Relaxed crystal structures

Ca2BeSi2O7 (P-421m), relaxed in r2SCAN+rVV10:
{"group": "P-42_1m", "cell": {"a": 7.392, "c": 4.962}, "sites": [["Ca", "4e", 0.1638, 0.6638, 0.4881], ["Be", "2a", 0, 0, 0], ["Si", "4e", 0.3524, 0.8524, 0.04], ["O", "2c", 0, 0.5, 0.8329], ["O", "4e", 0.3598, 0.8598, 0.7176], ["O", "8f", 0.0861, 0.1644, 0.8167]]}

Ca4MgAl2Si3O14 (P1), relaxed in r2SCAN+rVV10:
{"group": "P1", "cell": {"a": 4.999, "b": 7.714, "c": 7.752, "alpha": 90.14, "beta": 89.66, "gamma": 89.69}, "sites": [["Ca", "1a", 0, 0, 0], ["Ca", "1a", 0.0226, 0.3388, 0.3327], ["Ca", "1a", 0.023, 0.8473, 0.5253], ["Ca", "1a", 0.0327, 0.5265, 0.8428], ["Mg", "1a", 0.5208, 0.176, 0.6651], ["Al", "1a", 0.528, 0.6742, 0.1747], ["Al", "1a", 0.5683, 0.8129, 0.8141], ["Si", "1a", 0.4621, 0.0295, 0.3057], ["Si", "1a", 0.472, 0.3203, 0.0303], ["Si", "1a", 0.5846, 0.5327, 0.5231], ["O", "1a", 0.2258, 0.8081, 0.8143], ["O", "1a", 0.2641, 0.5356, 0.5184], ["O", "1a", 0.3034, 0.0899, 0.4783], ["O", "1a", 0.3268, 0.2888, 0.8487], ["O", "1a", 0.3278, 0.4971, 0.1093], ["O", "1a", 0.3226, 0.8456, 0.2493], ["O", "1a", 0.345, 0.1655, 0.1563], ["O", "1a", 0.7079, 0.6626, 0.6682], ["O", "1a", 0.7288, 0.6022, 0.344], ["O", "1a", 0.7261, 0.7442, 0.0054], ["O", "1a", 0.7319, 0.3498, 0.558], ["O", "1a", 0.7392, 0.9989, 0.7573], ["O", "1a", 0.7815, 0.027, 0.3064], ["O", "1a", 0.7914, 0.3218, 0.0387]]}

Ca4MgAl2Si3O14 (P1), relaxed in r2SCAN:
{"group": "P1", "cell": {"a": 5.022, "b": 7.739, "c": 7.775, "alpha": 90.14, "beta": 89.66, "gamma": 89.65}, "sites": [["Ca", "1a", 0, 0, 0], ["Ca", "1a", 0.0237, 0.3419, 0.3323], ["Ca", "1a", 0.0232, 0.8489, 0.5251], ["Ca", "1a", 0.0354, 0.529, 0.8442], ["Mg", "1a", 0.5223, 0.1772, 0.6644], ["Al", "1a", 0.5292, 0.6764, 0.1745], ["Al", "1a", 0.5691, 0.8134, 0.8136], ["Si", "1a", 0.4627, 0.0312, 0.3045], ["Si", "1a", 0.4742, 0.3221, 0.0305], ["Si", "1a", 0.5849, 0.5347, 0.5225], ["O", "1a", 0.2277, 0.8097, 0.8141], ["O", "1a", 0.2658, 0.5389, 0.5173], ["O", "1a", 0.3056, 0.0902, 0.4775], ["O", "1a", 0.3318, 0.2921, 0.8484], ["O", "1a", 0.3314, 0.4987, 0.1097], ["O", "1a", 0.324, 0.8482, 0.2469], ["O", "1a", 0.3467, 0.1678, 0.1559], ["O", "1a", 0.7088, 0.6621, 0.669], ["O", "1a", 0.7285, 0.6061, 0.3446], ["O", "1a", 0.7258, 0.7455, 0.0049], ["O", "1a", 0.7288, 0.3508, 0.5541], ["O", "1a", 0.7386, 0.9993, 0.7568], ["O", "1a", 0.7806, 0.0277, 0.3055], ["O", "1a", 0.7923, 0.3235, 0.039]]}
